Relaxed structures from a DFT study of these cases:
- Ru on Si's site in RuSi (Pm-3m)
- interstitial Si in RuSi (Pm-3m)
- interstitial Ru in RuSi (Pm-3m)
- Si vacancy in RuSi (Pm-3m)
- Ru vacancy in RuSi (Pm-3m)
- Si on Ru's site in RuSi (Pm-3m)

They can include metastable forms and reference structures, such as a clean host or a free molecule. Learned potentials proposed many of the starting structures, and made any amorphous part.

A periodic cell (108 Ru and 109 Si atoms), relaxed in r2SCAN:
217
Lattice="8.7415 8.7415 8.7415 -8.7415 8.7415 -8.7415 -8.7415 -8.7415 8.7415" pbc="T T T"
Si -10.105 7.358 -7.285
Si -7.378 7.358 -7.285
Ru -5.801 8.718 -5.774
Ru -8.741 8.608 -5.417
Si -7.222 7.224 -4.289
Si -7.26 10.197 -4.284
Si -4.345 10.194 -4.341
Ru -11.658 5.823 -2.899
Ru -8.741 5.813 -2.894
Ru -5.825 5.823 -2.899
Ru -5.804 8.738 -2.886
Ru -5.82 11.656 -2.892
Ru -2.906 11.656 -2.907
Si -13.081 4.394 -1.484
Si -10.188 4.367 -1.454
Si -7.295 4.367 -1.454
Si -4.402 4.394 -1.484
Si -1.454 7.281 -1.452
Si -1.452 13.107 -1.451
Si -7.29 7.293 -1.423
Si -4.359 7.288 -1.442
Si -7.281 10.199 -1.421
Si -4.358 10.203 -1.441
Si -1.45 10.195 -1.449
Si -4.361 13.118 -1.439
Ru -2.967 2.967 -0.058
Ru -11.639 2.917 -0.004
Ru -8.741 2.908 0
Ru -5.844 2.917 -0.004
Ru -8.741 5.82 0.008
Ru -5.834 5.833 0.003
Ru -2.916 5.834 0
Ru 0 5.819 0.002
Ru -5.815 8.745 0.009
Ru -2.906 8.744 0.003
Ru 0 8.73 0.002
Ru 0 11.637 0
Ru -2.91 11.655 0.004
Si 0 0.997 1.457
Si -12.977 1.436 1.457
Si -4.506 1.436 1.457
Si -10.178 1.454 1.457
Si -7.305 1.454 1.457
Si -15.433 1.569 1.457
Si -2.05 1.569 1.457
Si -13.083 4.398 1.457
Si -10.192 4.37 1.457
Si -7.291 4.37 1.457
Si -4.4 4.398 1.457
Si -1.452 4.369 1.457
Si 1.452 4.369 1.457
Si -7.287 7.294 1.457
Si -4.364 7.287 1.457
Si -1.457 7.28 1.457
Si 1.457 7.28 1.457
Si -4.363 10.202 1.457
Si -1.451 10.198 1.457
Si 1.451 10.198 1.457
Si -4.367 13.113 1.457
Si -1.443 13.134 1.457
Si 1.443 13.134 1.457
Ru -14.565 -2.914 2.916
Ru -11.65 -2.912 2.913
Ru -8.741 -2.909 2.913
Ru -5.833 -2.912 2.913
Ru -2.918 -2.914 2.916
Ru -11.64 -0.003 2.92
Ru -8.741 -0.002 2.915
Ru -5.843 -0.003 2.92
Ru -11.639 2.917 2.918
Ru -8.741 2.908 2.914
Ru -5.844 2.917 2.918
Ru -8.741 5.82 2.906
Ru -5.834 5.833 2.911
Ru -2.916 5.834 2.914
Ru 0 5.819 2.912
Ru 2.916 5.834 2.914
Ru -5.815 8.745 2.905
Ru -2.906 8.744 2.911
Ru 0 8.73 2.912
Ru 2.906 8.744 2.911
Ru 0 11.637 2.913
Ru -2.91 11.655 2.91
Ru 2.91 11.655 2.91
Ru 0 14.538 2.935
Ru -2.94 -0.024 2.967
Ru 0 2.927 2.99
Ru -2.967 2.967 2.972
Ru 2.967 2.967 2.972
Si -7.29 7.293 4.337
Si -7.281 10.199 4.335
Si -13.087 -1.469 4.388
Si -10.189 -1.462 4.377
Si -7.294 -1.462 4.377
Si -4.396 -1.469 4.388
Si -10.19 1.455 4.378
Si -7.293 1.455 4.378
Si -4.396 1.452 4.401
Si -13.081 4.394 4.397
Si -10.188 4.367 4.368
Si -7.295 4.367 4.368
Si -4.402 4.394 4.397
Si -1.451 4.369 4.383
Si 1.451 4.369 4.383
Si -4.359 7.288 4.356
Si -1.454 7.281 4.366
Si 1.454 7.281 4.366
Si -4.358 10.203 4.355
Si -1.45 10.195 4.362
Si 1.45 10.195 4.362
Si -4.361 13.118 4.353
Si -1.452 13.107 4.365
Si 1.452 13.107 4.365
Si -1.52 -1.517 4.452
Si -1.481 1.456 4.457
Ru -11.654 -2.915 5.826
Ru -8.741 -2.911 5.829
Ru -5.829 -2.915 5.826
Ru -11.642 -0.001 5.833
Ru -8.741 -0.002 5.831
Ru -5.841 -0.001 5.833
Ru -8.741 2.906 5.83
Ru -5.835 2.915 5.834
Ru -2.921 2.914 5.849
Ru -11.658 5.823 5.813
Ru -8.741 5.813 5.808
Ru -5.825 5.823 5.813
Ru -2.913 5.827 5.829
Ru 0 5.831 5.827
Ru 2.913 5.827 5.829
Ru -5.804 8.738 5.8
Ru -2.9 8.74 5.823
Ru 0 8.74 5.824
Ru 2.9 8.74 5.823
Ru 0 11.648 5.825
Ru -5.82 11.656 5.806
Ru -2.906 11.656 5.821
Ru 2.906 11.656 5.821
Ru -2.937 -0.003 5.856
Ru 0 2.925 5.858
Ru 0 0.013 6.013
Si -7.222 7.224 7.203
Si -7.26 10.197 7.198
Si -10.193 -4.372 7.273
Si -7.29 -4.372 7.273
Si -7.287 -1.46 7.289
Si -4.382 -1.454 7.299
Si -1.451 -1.449 7.318
Si -7.291 1.454 7.293
Si -4.383 1.461 7.3
Si -1.46 1.457 7.321
Si -7.29 4.365 7.291
Si -4.38 4.376 7.302
Si -1.46 4.373 7.295
Si 1.46 4.373 7.295
Si -4.345 7.273 7.268
Si -1.447 7.28 7.278
Si 1.447 7.28 7.278
Si 4.345 7.273 7.268
Si -4.345 10.194 7.255
Si -1.449 10.196 7.277
Si 1.449 10.196 7.277
Si 4.345 10.194 7.255
Ru -8.741 8.608 8.331
Ru -8.741 -5.814 8.665
Ru -5.775 -5.774 8.683
Ru -5.826 -2.908 8.741
Ru -2.907 -2.908 8.744
Ru -5.836 0.003 8.744
Ru -5.831 2.914 8.745
Ru -2.916 2.916 8.749
Ru 2.916 2.916 8.749
Ru -8.741 5.796 8.72
Ru -5.823 5.828 8.739
Ru -2.909 5.83 8.743
Ru 0 5.832 8.742
Ru 2.909 5.83 8.743
Ru 5.823 5.828 8.739
Ru -5.801 8.718 8.688
Ru -2.899 8.739 8.736
Ru 0 8.74 8.74
Ru 2.899 8.739 8.736
Ru 5.801 8.718 8.688
Ru -2.927 0.003 8.751
Ru 0 0.002 8.798
Ru 0 2.926 8.751
Si -4.377 -1.454 10.198
Si -1.454 -1.448 10.198
Si -4.379 1.46 10.198
Si -1.457 1.459 10.198
Si 1.457 1.459 10.198
Si -4.374 4.372 10.198
Si -1.457 4.373 10.198
Si 1.457 4.373 10.198
Si -4.374 7.276 10.198
Si -1.452 7.282 10.198
Si 1.452 7.282 10.198
Si 4.374 7.276 10.198
Ru -2.927 0.003 11.646
Ru 0 0.002 11.599
Ru -2.916 2.916 11.648
Ru 0 2.926 11.645
Ru 2.916 2.916 11.648
Ru -2.907 -2.908 11.652
Si -4.382 -1.454 13.097
Si -1.451 -1.449 13.079
Si -4.383 1.461 13.096
Si -1.46 1.457 13.076
Si -4.38 4.376 13.095
Si -1.46 4.373 13.102
Si 1.46 4.373 13.102
Ru 0 0.013 14.384
Ru -2.937 -0.003 14.541
Ru -2.921 2.914 14.548
Ru 0 2.925 14.538
Si -1.52 -1.517 15.945
Si -1.481 1.456 15.94

A periodic cell (109 Ru and 108 Si atoms), relaxed in r2SCAN:
217
Lattice="8.7415 8.7415 8.7415 -8.7415 8.7415 -8.7415 -8.7415 -8.7415 8.7415" pbc="T T T"
Si -10.122 7.305 -7.304
Si -7.361 7.305 -7.304
Ru -8.741 5.772 -5.772
Ru -5.824 5.825 -5.824
Ru -5.788 8.729 -5.789
Ru -8.741 8.64 -5.594
Si -10.197 4.363 -4.363
Si -7.286 4.363 -4.363
Si -4.371 4.371 -4.37
Si -4.35 10.19 -4.351
Si -10.21 7.259 -4.333
Si -7.273 7.259 -4.333
Si -7.287 10.178 -4.338
Ru -11.647 2.912 -2.912
Ru -8.741 2.905 -2.904
Ru -5.836 2.912 -2.912
Ru -2.918 2.917 -2.917
Ru -11.655 5.822 -2.908
Ru -8.741 5.812 -2.876
Ru -5.828 5.822 -2.908
Ru -5.815 8.732 -2.9
Ru -5.831 11.646 -2.904
Ru -2.911 11.646 -2.903
Si -13.105 1.466 -1.465
Si -10.192 1.456 -1.456
Si -7.291 1.456 -1.456
Si -4.378 1.466 -1.465
Si -13.095 4.384 -1.469
Si -4.388 4.384 -1.469
Si -4.371 7.288 -1.453
Si -4.371 10.196 -1.454
Si -10.192 4.368 -1.449
Si -7.291 4.368 -1.449
Si -10.193 7.286 -1.444
Si -7.29 7.286 -1.444
Si -7.288 10.189 -1.448
Si -1.454 10.19 -1.447
Si -1.455 13.08 -1.436
Ru -14.532 0 0
Ru -11.632 0 0
Ru -8.741 0 0
Ru -5.851 0 0
Ru -2.951 0 0
Ru -11.638 2.916 0.003
Ru -8.741 2.912 0.007
Ru -5.845 2.916 0.003
Ru -2.953 2.952 -0.012
Ru -11.646 5.831 -0.003
Ru -8.741 5.822 0.022
Ru -5.837 5.831 -0.003
Ru -2.927 5.841 -0.009
Ru 0 5.922 -0.002
Ru -5.824 8.742 0
Ru -2.918 8.742 0
Ru 0 8.742 0
Ru -2.927 11.642 0.01
Ru 0 11.562 0.002
Ru 0 14.337 0.102
Ru 0 0.78 0.78
Si -13.048 1.448 1.448
Si -4.435 1.448 1.448
Si -4.391 4.391 1.448
Si -1.455 4.404 1.437
Si -7.288 7.294 1.449
Si -1.454 7.293 1.448
Si -13.105 -1.465 1.466
Si -10.192 -1.456 1.456
Si -7.291 -1.456 1.456
Si -4.378 -1.465 1.466
Si -10.185 1.462 1.462
Si -7.298 1.462 1.462
Si -10.196 4.373 1.461
Si -7.287 4.373 1.461
Si -4.371 7.288 1.454
Si -4.371 10.195 1.454
Si -1.452 10.186 1.456
Si 1.452 10.186 1.456
Si -1.469 13.075 1.483
Si 1.469 13.075 1.483
Si -15.638 1.582 1.582
Si -1.845 1.582 1.582
Ru -11.647 -2.912 2.912
Ru -8.741 -2.904 2.905
Ru -5.836 -2.912 2.912
Ru -2.918 -2.917 2.917
Ru -11.638 0.003 2.916
Ru -8.741 0.007 2.912
Ru -5.845 0.003 2.916
Ru -11.644 2.92 2.92
Ru -8.741 2.918 2.918
Ru -5.839 2.92 2.92
Ru 0 2.889 2.889
Ru -8.741 5.827 2.929
Ru -5.831 5.838 2.904
Ru -2.911 5.838 2.904
Ru 0 5.813 2.915
Ru -2.904 8.745 2.911
Ru 0 8.72 2.92
Ru 2.904 8.745 2.911
Ru -5.815 8.751 2.901
Ru -2.913 11.65 2.92
Ru 0 11.618 2.93
Ru 2.913 11.65 2.92
Ru -2.953 -0.012 2.952
Ru -2.962 2.967 2.967
Ru 2.962 2.967 2.967
Si -7.287 7.305 4.339
Si -10.197 -4.363 4.363
Si -7.286 -4.363 4.363
Si -4.371 -4.37 4.371
Si -13.095 -1.469 4.384
Si -4.388 -1.469 4.384
Si -10.192 -1.449 4.368
Si -7.291 -1.449 4.368
Si -4.391 1.448 4.391
Si -1.455 1.437 4.404
Si -10.196 1.461 4.373
Si -7.287 1.461 4.373
Si -10.179 4.381 4.381
Si -7.304 4.381 4.381
Si -4.371 4.371 4.371
Si -1.437 4.361 4.361
Si 1.437 4.361 4.361
Si 4.371 4.371 4.371
Si -4.35 7.294 4.351
Si -1.454 7.281 4.369
Si 1.454 7.281 4.369
Si 4.35 7.294 4.351
Si -4.353 10.211 4.358
Si -1.451 10.191 4.374
Si 1.451 10.191 4.374
Si 4.353 10.211 4.358
Ru -8.741 -5.772 5.772
Ru -5.824 -5.824 5.825
Ru -11.655 -2.908 5.822
Ru -8.741 -2.876 5.812
Ru -5.828 -2.908 5.822
Ru -11.646 -0.003 5.831
Ru -8.741 0.022 5.822
Ru -5.837 -0.003 5.831
Ru -2.927 -0.009 5.841
Ru -8.741 2.929 5.827
Ru -5.831 2.904 5.838
Ru -2.911 2.904 5.838
Ru 0 2.915 5.813
Ru -11.703 5.775 5.775
Ru -5.78 5.775 5.775
Ru -2.903 5.823 5.823
Ru 0 5.824 5.824
Ru 2.903 5.823 5.823
Ru -2.896 8.739 5.826
Ru 0 8.735 5.83
Ru 2.896 8.739 5.826
Ru -5.788 8.755 5.79
Ru 5.788 8.755 5.79
Ru 0 -0.002 5.922
Ru -8.741 5.853 5.853
Si -6.897 7.16 7.16
Si 6.897 7.16 7.16
Si -10.122 -7.304 7.305
Si -7.361 -7.304 7.305
Si -10.21 -4.333 7.259
Si -7.273 -4.333 7.259
Si -4.371 -1.453 7.288
Si -10.193 -1.444 7.286
Si -7.29 -1.444 7.286
Si -7.288 1.449 7.294
Si -1.454 1.448 7.293
Si -4.371 1.454 7.288
Si -7.287 4.339 7.305
Si -4.35 4.351 7.294
Si -1.454 4.369 7.281
Si 1.454 4.369 7.281
Si 4.35 4.351 7.294
Si -4.307 7.294 7.294
Si -1.443 7.28 7.28
Si 1.443 7.28 7.28
Si 4.307 7.294 7.294
Ru -8.741 7.962 7.962
Ru -8.741 -5.594 8.64
Ru -5.788 -5.789 8.729
Ru -5.815 -2.9 8.732
Ru -5.824 0 8.742
Ru -2.918 0 8.742
Ru 0 0 8.742
Ru -2.904 2.911 8.745
Ru 0 2.92 8.72
Ru 2.904 2.911 8.745
Ru -2.896 5.826 8.739
Ru 0 5.83 8.735
Ru 2.896 5.826 8.739
Ru -5.815 2.901 8.751
Ru -5.788 5.79 8.755
Ru 5.788 5.79 8.755
Si -4.35 -4.351 10.19
Si -7.287 -4.338 10.178
Si -4.371 -1.454 10.196
Si -7.288 -1.448 10.189
Si -1.454 -1.447 10.19
Si -4.371 1.454 10.195
Si -1.452 1.456 10.186
Si 1.452 1.456 10.186
Si -4.353 4.358 10.211
Si -1.451 4.374 10.191
Si 1.451 4.374 10.191
Si 4.353 4.358 10.211
Ru -5.831 -2.904 11.646
Ru -2.911 -2.903 11.646
Ru -2.927 0.01 11.642
Ru 0 0.002 11.562
Ru -2.913 2.92 11.65
Ru 0 2.93 11.618
Ru 2.913 2.92 11.65
Si -1.455 -1.436 13.08
Si -1.469 1.483 13.075
Si 1.469 1.483 13.075
Ru 0 0.102 14.337

A periodic cell (108 Ru and 107 Si atoms), relaxed in r2SCAN:
215
Lattice="8.7415 8.7415 8.7415 -8.7415 8.7415 -8.7415 -8.7415 -8.7415 8.7415" pbc="T T T"
Si -7.285 7.383 -7.285
Ru -5.797 8.711 -5.797
Si -10.197 4.377 -4.373
Si -7.285 4.374 -4.374
Si -4.373 4.377 -4.373
Si -7.285 7.295 -4.381
Si -4.39 7.304 -4.39
Si -4.381 10.198 -4.381
Ru -11.655 2.913 -2.914
Ru -8.741 2.913 -2.914
Ru -5.828 2.913 -2.914
Ru -2.914 2.913 -2.914
Ru -8.741 5.827 -2.914
Ru -5.828 5.827 -2.914
Ru -2.914 5.828 -2.914
Ru -5.831 8.745 -2.901
Ru -2.914 8.742 -2.914
Ru -2.914 11.655 -2.914
Si -10.201 1.457 -1.454
Si -7.285 1.457 -1.457
Si -4.368 1.457 -1.454
Si -10.204 4.369 -1.455
Si -7.285 4.372 -1.458
Si -4.365 4.369 -1.455
Si -7.285 7.288 -1.46
Si -4.373 7.286 -1.463
Si -1.455 7.279 -1.455
Si -4.374 10.198 -1.46
Si -1.458 10.198 -1.458
Si -1.455 13.118 -1.455
Si -13.123 1.457 -1.446
Si -1.446 1.457 -1.446
Si -1.438 4.352 -1.438
Ru -11.643 0.003 0.003
Ru -8.736 0 0
Ru -5.833 0 0
Ru -2.927 0.003 0.003
Ru -11.643 2.91 0.003
Ru -8.736 2.914 0
Ru -5.833 2.914 0
Ru -2.927 2.91 0.003
Ru -0.03 2.944 -0.03
Ru -8.741 5.828 0.001
Ru -5.828 5.828 0.001
Ru -2.914 5.828 0.001
Ru 0.003 5.84 0.003
Ru -5.827 8.741 0.005
Ru -2.914 8.742 0.001
Ru 0 8.747 0
Ru -2.914 11.655 0.001
Ru 0 11.65 0
Ru 0.003 14.556 0.003
Si -10.201 -1.454 1.457
Si -7.285 -1.457 1.457
Si -4.368 -1.454 1.457
Si -13.123 -1.446 1.457
Si -1.446 -1.446 1.457
Si -13.211 1.457 1.457
Si -10.208 1.457 1.457
Si -7.285 1.457 1.457
Si -4.361 1.457 1.457
Si -1.359 1.457 1.457
Si 1.457 4.272 1.457
Si -10.201 4.368 1.457
Si -7.285 4.371 1.457
Si -4.368 4.368 1.457
Si -1.446 4.36 1.457
Si -7.285 7.285 1.457
Si -4.369 7.283 1.457
Si -1.454 7.282 1.457
Si 1.457 7.275 1.457
Si -4.371 10.198 1.457
Si -1.457 10.198 1.457
Si 1.457 10.198 1.457
Si -1.454 13.115 1.457
Si 1.457 13.122 1.457
Ru -11.655 -2.914 2.913
Ru -8.741 -2.914 2.913
Ru -5.828 -2.914 2.913
Ru -2.914 -2.914 2.913
Ru -11.643 0.003 2.91
Ru -8.736 0 2.914
Ru -5.833 0 2.914
Ru -2.927 0.003 2.91
Ru -0.03 -0.03 2.944
Ru -11.643 2.91 2.91
Ru -8.736 2.914 2.914
Ru -5.833 2.914 2.914
Ru -2.927 2.91 2.91
Ru -0.03 2.944 2.944
Ru 2.944 2.944 2.944
Ru -8.741 5.828 2.913
Ru -5.828 5.828 2.913
Ru -2.914 5.828 2.913
Ru 0.003 5.84 2.91
Ru 2.91 5.84 2.91
Ru -5.827 8.741 2.909
Ru -2.914 8.742 2.913
Ru 0 8.747 2.914
Ru 2.914 8.747 2.914
Ru -2.914 11.655 2.913
Ru 0 11.65 2.914
Ru 2.914 11.65 2.914
Ru 0.003 14.556 2.91
Ru 2.91 14.556 2.91
Si 1.457 1.457 4.272
Si -10.197 -4.373 4.377
Si -7.285 -4.374 4.374
Si -4.373 -4.373 4.377
Si -10.204 -1.455 4.369
Si -7.285 -1.458 4.372
Si -4.365 -1.455 4.369
Si -1.438 -1.438 4.352
Si -10.201 1.457 4.368
Si -7.285 1.457 4.371
Si -4.368 1.457 4.368
Si -1.446 1.457 4.36
Si -10.204 4.369 4.369
Si -7.285 4.372 4.372
Si -4.365 4.369 4.369
Si -1.438 4.352 4.352
Si 1.457 4.36 4.36
Si 4.352 4.352 4.352
Si -7.285 7.288 4.374
Si -4.373 7.286 4.377
Si -1.455 7.279 4.369
Si 1.457 7.282 4.368
Si 4.369 7.279 4.369
Si -4.374 10.198 4.374
Si -1.458 10.198 4.372
Si 1.457 10.198 4.371
Si 4.372 10.198 4.372
Ru -8.741 -2.914 5.827
Ru -5.828 -2.914 5.827
Ru -2.914 -2.914 5.828
Ru -8.741 0.001 5.828
Ru -5.828 0.001 5.828
Ru -2.914 0.001 5.828
Ru 0.003 0.003 5.84
Ru -8.741 2.913 5.828
Ru -5.828 2.913 5.828
Ru -2.914 2.913 5.828
Ru 0.003 2.91 5.84
Ru 2.91 2.91 5.84
Ru -8.741 5.827 5.827
Ru -5.828 5.827 5.827
Ru -2.914 5.828 5.828
Ru 0.001 5.828 5.828
Ru 2.913 5.828 5.828
Ru 5.828 5.828 5.828
Ru -5.831 8.745 5.815
Ru -2.914 8.742 5.827
Ru 0.001 8.742 5.828
Ru 2.913 8.742 5.828
Ru 5.827 8.742 5.827
Si -7.285 -4.381 7.295
Si -4.39 -4.39 7.304
Si -7.285 -1.46 7.288
Si -4.373 -1.463 7.286
Si -1.455 -1.455 7.279
Si -7.285 1.457 7.285
Si -4.369 1.457 7.283
Si -1.454 1.457 7.282
Si 1.457 1.457 7.275
Si -7.285 4.374 7.288
Si -4.373 4.377 7.286
Si -1.455 4.369 7.279
Si 1.457 4.368 7.282
Si 4.369 4.369 7.279
Si -7.285 7.295 7.295
Si -4.39 7.304 7.304
Si -1.463 7.286 7.286
Si 1.457 7.283 7.283
Si 4.377 7.286 7.286
Si 7.304 7.304 7.304
Si -7.285 -7.285 7.383
Ru -5.797 -5.797 8.711
Ru -5.831 -2.901 8.745
Ru -2.914 -2.914 8.742
Ru -5.827 0.005 8.741
Ru -2.914 0.001 8.742
Ru 0 0 8.747
Ru -5.827 2.909 8.741
Ru -2.914 2.913 8.742
Ru 0 2.914 8.747
Ru 2.914 2.914 8.747
Ru -5.831 5.815 8.745
Ru -2.914 5.827 8.742
Ru 0.001 5.828 8.742
Ru 2.913 5.828 8.742
Ru 5.827 5.827 8.742
Ru -5.797 8.711 8.711
Ru 8.711 8.711 8.711
Si -4.381 -4.381 10.198
Si -4.374 -1.46 10.198
Si -1.458 -1.458 10.198
Si -4.371 1.457 10.198
Si -1.457 1.457 10.198
Si 1.457 1.457 10.198
Si -4.374 4.374 10.198
Si -1.458 4.372 10.198
Si 1.457 4.371 10.198
Si 4.372 4.372 10.198
Ru -2.914 -2.914 11.655
Ru -2.914 0.001 11.655
Ru 0 0 11.65
Ru -2.914 2.913 11.655
Ru 0 2.914 11.65
Ru 2.914 2.914 11.65
Si -1.455 -1.455 13.118
Si -1.454 1.457 13.115
Si 1.457 1.457 13.122
Ru 0.003 0.003 14.556
Ru 0.003 2.91 14.556
Ru 2.91 2.91 14.556

A periodic cell (107 Ru and 108 Si atoms), relaxed in r2SCAN:
215
Lattice="8.7415 8.7415 8.7415 -8.7415 8.7415 -8.7415 -8.7415 -8.7415 8.7415" pbc="T T T"
Si -7.365 7.365 -7.365
Ru -8.741 5.829 -5.829
Ru -5.831 5.831 -5.831
Ru -5.829 8.741 -5.829
Si -10.195 4.378 -4.378
Si -7.288 4.378 -4.378
Si -4.371 4.371 -4.371
Si -7.28 7.28 -4.378
Si -4.378 7.288 -4.378
Si -4.378 10.195 -4.378
Ru -11.654 2.914 -2.914
Ru -8.741 2.914 -2.914
Ru -5.829 2.914 -2.914
Ru -2.911 2.911 -2.911
Ru -8.741 5.827 -2.914
Ru -5.827 5.827 -2.913
Ru -2.914 5.829 -2.914
Ru -5.827 8.741 -2.914
Ru -2.914 8.741 -2.914
Ru -2.914 11.654 -2.914
Si -13.12 1.461 -1.461
Si -10.2 1.457 -1.457
Si -7.283 1.457 -1.457
Si -4.363 1.461 -1.461
Si -10.2 4.371 -1.458
Si -7.283 4.371 -1.458
Si -4.363 4.363 -1.453
Si -1.461 4.363 -1.461
Si -7.285 7.285 -1.459
Si -4.371 7.283 -1.458
Si -1.457 7.283 -1.457
Si -4.371 10.2 -1.458
Si -1.457 10.2 -1.457
Si -1.461 13.12 -1.461
Si -1.376 1.376 -1.376
Ru -14.573 0 0
Ru -11.655 0 0
Ru -8.741 0 0
Ru -5.828 0 0
Ru -2.91 0 0
Ru -11.655 2.914 0
Ru -8.741 2.914 0
Ru -5.828 2.914 0
Ru -2.913 2.913 0
Ru 0 2.91 0
Ru -8.741 5.828 0
Ru -5.827 5.827 0
Ru -2.914 5.828 0
Ru 0 5.828 0
Ru -5.828 8.741 0
Ru -2.914 8.741 0
Ru 0 8.741 0
Ru -2.914 11.655 0
Ru 0 11.655 0
Ru 0 14.573 0
Si -1.376 -1.376 1.376
Si -1.376 1.376 1.376
Si 1.376 1.376 1.376
Si -13.12 -1.461 1.461
Si -10.2 -1.457 1.457
Si -7.283 -1.457 1.457
Si -4.363 -1.461 1.461
Si -13.12 1.461 1.461
Si -10.2 1.457 1.457
Si -7.283 1.457 1.457
Si -4.363 1.461 1.461
Si -10.2 4.371 1.458
Si -7.283 4.371 1.458
Si -4.363 4.363 1.453
Si -1.461 4.363 1.461
Si 1.461 4.363 1.461
Si -7.285 7.285 1.459
Si -4.371 7.283 1.458
Si -1.457 7.283 1.457
Si 1.457 7.283 1.457
Si -4.371 10.2 1.458
Si -1.457 10.2 1.457
Si 1.457 10.2 1.457
Si -1.461 13.12 1.461
Si 1.461 13.12 1.461
Ru -11.654 -2.914 2.914
Ru -8.741 -2.914 2.914
Ru -5.829 -2.914 2.914
Ru -2.911 -2.911 2.911
Ru -11.655 0 2.914
Ru -8.741 0 2.914
Ru -5.828 0 2.914
Ru -2.913 0 2.913
Ru 0 0 2.91
Ru -11.654 2.914 2.914
Ru -8.741 2.914 2.914
Ru -5.829 2.914 2.914
Ru -2.911 2.911 2.911
Ru 0 2.913 2.913
Ru 2.911 2.911 2.911
Ru -8.741 5.827 2.914
Ru -5.827 5.827 2.913
Ru -2.914 5.829 2.914
Ru 0 5.828 2.914
Ru 2.914 5.829 2.914
Ru -5.827 8.741 2.914
Ru -2.914 8.741 2.914
Ru 0 8.741 2.914
Ru 2.914 8.741 2.914
Ru -2.914 11.654 2.914
Ru 0 11.655 2.914
Ru 2.914 11.654 2.914
Si -10.195 -4.378 4.378
Si -7.288 -4.378 4.378
Si -4.371 -4.371 4.371
Si -10.2 -1.458 4.371
Si -7.283 -1.458 4.371
Si -4.363 -1.453 4.363
Si -1.461 -1.461 4.363
Si -10.2 1.458 4.371
Si -7.283 1.458 4.371
Si -4.363 1.453 4.363
Si -1.461 1.461 4.363
Si 1.461 1.461 4.363
Si -10.195 4.378 4.378
Si -7.288 4.378 4.378
Si -4.371 4.371 4.371
Si -1.453 4.363 4.363
Si 1.453 4.363 4.363
Si 4.371 4.371 4.371
Si -7.28 7.28 4.378
Si -4.378 7.288 4.378
Si -1.458 7.283 4.371
Si 1.458 7.283 4.371
Si 4.378 7.288 4.378
Si -4.378 10.195 4.378
Si -1.458 10.2 4.371
Si 1.458 10.2 4.371
Si 4.378 10.195 4.378
Ru -8.741 -5.829 5.829
Ru -5.831 -5.831 5.831
Ru -8.741 -2.914 5.827
Ru -5.827 -2.913 5.827
Ru -2.914 -2.914 5.829
Ru -8.741 0 5.828
Ru -5.827 0 5.827
Ru -2.914 0 5.828
Ru 0 0 5.828
Ru -8.741 2.914 5.827
Ru -5.827 2.913 5.827
Ru -2.914 2.914 5.829
Ru 0 2.914 5.828
Ru 2.914 2.914 5.829
Ru -8.741 5.829 5.829
Ru -5.831 5.831 5.831
Ru -2.913 5.827 5.827
Ru 0 5.827 5.827
Ru 2.913 5.827 5.827
Ru 5.831 5.831 5.831
Ru -5.829 8.741 5.829
Ru -2.914 8.741 5.827
Ru 0 8.741 5.828
Ru 2.914 8.741 5.827
Ru 5.829 8.741 5.829
Si -7.28 -4.378 7.28
Si -4.378 -4.378 7.288
Si -7.285 -1.459 7.285
Si -4.371 -1.458 7.283
Si -1.457 -1.457 7.283
Si -7.285 1.459 7.285
Si -4.371 1.458 7.283
Si -1.457 1.457 7.283
Si 1.457 1.457 7.283
Si -7.28 4.378 7.28
Si -4.378 4.378 7.288
Si -1.458 4.371 7.283
Si 1.458 4.371 7.283
Si 4.378 4.378 7.288
Si -4.378 7.28 7.28
Si -1.459 7.285 7.285
Si 1.459 7.285 7.285
Si 4.378 7.28 7.28
Si -7.365 -7.365 7.365
Si -7.365 7.365 7.365
Si 7.365 7.365 7.365
Ru -5.829 -5.829 8.741
Ru -5.827 -2.914 8.741
Ru -2.914 -2.914 8.741
Ru -5.828 0 8.741
Ru -2.914 0 8.741
Ru 0 0 8.741
Ru -5.827 2.914 8.741
Ru -2.914 2.914 8.741
Ru 0 2.914 8.741
Ru 2.914 2.914 8.741
Ru -5.829 5.829 8.741
Ru -2.914 5.827 8.741
Ru 0 5.828 8.741
Ru 2.914 5.827 8.741
Ru 5.829 5.829 8.741
Si -4.378 -4.378 10.195
Si -4.371 -1.458 10.2
Si -1.457 -1.457 10.2
Si -4.371 1.458 10.2
Si -1.457 1.457 10.2
Si 1.457 1.457 10.2
Si -4.378 4.378 10.195
Si -1.458 4.371 10.2
Si 1.458 4.371 10.2
Si 4.378 4.378 10.195
Ru -2.914 -2.914 11.654
Ru -2.914 0 11.655
Ru 0 0 11.655
Ru -2.914 2.914 11.654
Ru 0 2.914 11.655
Ru 2.914 2.914 11.654
Si -1.461 -1.461 13.12
Si -1.461 1.461 13.12
Si 1.461 1.461 13.12
Ru 0 0 14.573
